Relaxed surfaces of HfB2 (P6/mmm)

Miller indices refer to the conventional cell with roughly a = 3.1 Å, c = 3.5 Å. A slab's termination, or an adsorbate's site, needn't be the most stable one. Unless it was free, the lattice is the bulk crystal's, which may come from another functional.

A (10-12) slab (40 B and 20 Hf atoms), relaxed in r2SCAN:
60
Lattice="3.1365 0 0 0 12.9024 0 0 0 29.6496" pbc="T T F"
Hf 0 0.128 7.595
B 0 2.501 8.137
B 0 8.907 8.204
B 1.568 1.776 8.456
B 1.568 8.196 8.53
Hf 1.568 10.603 8.914
Hf 1.568 4.177 8.965
B 1.568 6.641 9.421
B 1.568 0.193 9.46
B 0 5.884 9.867
B 0 12.316 9.91
Hf 0 1.874 10.474
Hf 0 8.31 10.47
B 0 4.354 10.887
B 0 10.784 10.903
B 1.568 3.583 11.379
B 1.568 10.026 11.385
Hf 1.568 6.034 11.882
Hf 1.568 12.49 11.895
B 1.568 2.059 12.396
B 1.568 8.504 12.387
B 0 1.29 12.873
B 0 7.738 12.867
Hf 0 3.756 13.358
Hf 0 10.211 13.357
B 0 6.213 13.848
B 0 12.669 13.858
B 1.568 5.452 14.332
B 1.568 11.905 14.334
Hf 1.568 1.472 14.824
Hf 1.568 7.911 14.825
B 1.568 3.931 15.317
B 1.568 10.38 15.316
B 0 3.17 15.801
B 0 9.615 15.791
Hf 0 5.627 16.292
Hf 0 12.074 16.293
B 0 1.645 16.783
B 0 8.092 16.776
B 1.568 0.878 17.263
B 1.568 7.324 17.253
Hf 1.568 3.349 17.767
Hf 1.568 9.795 17.755
B 1.568 5.8 18.27
B 1.568 12.258 18.265
B 0 11.501 18.746
B 0 5.028 18.762
Hf 0 1.072 19.179
Hf 0 7.509 19.176
B 0 9.969 19.74
B 0 3.499 19.783
B 1.568 2.742 20.229
B 1.568 9.189 20.19
Hf 1.568 5.205 20.685
Hf 1.568 11.682 20.736
B 1.568 1.187 21.119
B 1.568 7.607 21.193
B 0 0.475 21.445
B 0 6.881 21.513
Hf 0 9.254 22.055
